Relaxed crystal structures

Cs2NaAlP2 (Ibam), relaxed in vdW-DF3-opt2:
{"group": "Ibam", "cell": {"a": 6.684, "b": 15.933, "c": 6.36}, "sites": [["Cs", "8j", 0.2277, 0.1762, 0], ["Na", "4a", 0, 0, 0.25], ["Al", "4b", 0.5, 0, 0.25], ["P", "8j", 0.1976, 0.4174, 0]]}

Cs2NaGaP2 (Ibam), relaxed in vdW-DF3-opt2:
{"group": "Ibam", "cell": {"a": 6.705, "b": 15.824, "c": 6.458}, "sites": [["Cs", "8j", 0.2334, 0.1741, 0], ["Na", "4a", 0, 0, 0.25], ["Ga", "4b", 0.5, 0, 0.25], ["P", "8j", 0.1996, 0.4168, 0]]}

Cs2NaGaAs2 (Ibam), relaxed in vdW-DF3-opt2:
{"group": "Ibam", "cell": {"a": 6.892, "b": 16.132, "c": 6.666}, "sites": [["Cs", "8j", 0.2345, 0.1732, 0], ["Na", "4a", 0, 0, 0.25], ["Ga", "4b", 0.5, 0, 0.25], ["As", "8j", 0.2029, 0.4143, 0]]}

K2NaGaP2 (Ibam), relaxed in vdW-DF3-opt2:
{"group": "Ibam", "cell": {"a": 6.535, "b": 14.381, "c": 6.374}, "sites": [["K", "8j", 0.2419, 0.1744, 0], ["Na", "4a", 0, 0, 0.25], ["Ga", "4b", 0.5, 0, 0.25], ["P", "8j", 0.2013, 0.4059, 0]]}

K2NaBP2 (Ibam), relaxed in vdW-DF3-opt2:
{"group": "Ibam", "cell": {"a": 6.803, "b": 13.511, "c": 5.897}, "sites": [["K", "8j", 0.2715, 0.173, 0], ["Na", "4a", 0, 0, 0.25], ["B", "4b", 0.5, 0, 0.25], ["P", "8j", 0.1633, 0.4296, 0]]}

Na2CuAlP2 (Ibam), relaxed in vdW-DF3-opt2:
{"group": "Ibam", "cell": {"a": 5.469, "b": 13.642, "c": 5.762}, "sites": [["Na", "8j", 0.2284, 0.1787, 0], ["Cu", "4a", 0, 0, 0.25], ["Al", "4b", 0.5, 0, 0.25], ["P", "8j", 0.2359, 0.3952, 0]]}

Na2AgAlP2 (Ibam), relaxed in vdW-DF3-opt2:
{"group": "Ibam", "cell": {"a": 5.73, "b": 13.705, "c": 5.936}, "sites": [["Na", "8j", 0.2138, 0.1783, 0], ["Ag", "4a", 0, 0, 0.25], ["Al", "4b", 0.5, 0, 0.25], ["P", "8j", 0.2077, 0.3902, 0]]}

Na2BeZnP2 (Ibam), relaxed in vdW-DF3-opt2:
{"group": "Ibam", "cell": {"a": 5.509, "b": 13.471, "c": 5.498}, "sites": [["Na", "8j", 0.2359, 0.1785, 0], ["Zn", "4a", 0, 0, 0.25], ["Be", "4b", 0.5, 0, 0.25], ["P", "8j", 0.2228, 0.3991, 0]]}

KNaAu2Te2 (Ibam), relaxed in vdW-DF3-opt2:
{"group": "Ibam", "cell": {"a": 8.441, "b": 9.524, "c": 9.781}, "sites": [["Au", "8j", 0.4592, 0.24, 0], ["K", "4a", 0, 0, 0.25], ["Na", "4b", 0.5, 0, 0.25], ["Te", "8j", 0.2174, 0.4125, 0]]}

CsNaAu2Te2 (Ibam), relaxed in vdW-DF3-opt2:
{"group": "Ibam", "cell": {"a": 8.887, "b": 9.598, "c": 9.884}, "sites": [["Au", "8j", 0.4173, 0.2224, 0], ["Cs", "4a", 0, 0, 0.25], ["Na", "4b", 0.5, 0, 0.25], ["Te", "8j", 0.1863, 0.392, 0]]}

CsNaHg2P2 (Ibam), relaxed in r2SCAN:
{"group": "Ibam", "cell": {"a": 7.747, "b": 10.397, "c": 9.57}, "sites": [["Hg", "8j", 0.4024, 0.2291, 0], ["Cs", "4a", 0, 0, 0.25], ["Na", "4b", 0.5, 0, 0.25], ["P", "8j", 0.1729, 0.3861, 0]]}

CsNaAg2Te2 (I4/mcm), relaxed in r2SCAN:
{"group": "I4/mcm", "cell": {"a": 9.385, "c": 9.652}, "sites": [["Cs", "4a", 0, 0, 0.25], ["Na", "4b", 0, 0.5, 0.25], ["Ag", "8h", 0.1502, 0.6502, 0], ["Te", "8h", 0.3502, 0.8502, 0]]}

Cs2NaAlSb2 (Ibam), relaxed in r2SCAN:
{"group": "Ibam", "cell": {"a": 7.365, "b": 17.124, "c": 7.133}, "sites": [["Cs", "8j", 0.2306, 0.1716, 0], ["Na", "4a", 0, 0, 0.25], ["Al", "4b", 0.5, 0, 0.25], ["Sb", "8j", 0.2037, 0.4136, 0]]}

Na2CuAlAs2 (Ibam), relaxed in r2SCAN:
{"group": "Ibam", "cell": {"a": 5.607, "b": 14.023, "c": 5.937}, "sites": [["Na", "8j", 0.2292, 0.1756, 0], ["Cu", "4a", 0, 0, 0.25], ["Al", "4b", 0.5, 0, 0.25], ["As", "8j", 0.2371, 0.3933, 0]]}

K2NaInP2 (Ibam), relaxed in vdW-DF3-opt2:
{"group": "Ibam", "cell": {"a": 6.563, "b": 14.881, "c": 6.587}, "sites": [["K", "8j", 0.2382, 0.1768, 0], ["Na", "4a", 0, 0, 0.25], ["In", "4b", 0.5, 0, 0.25], ["P", "8j", 0.2179, 0.3986, 0]]}
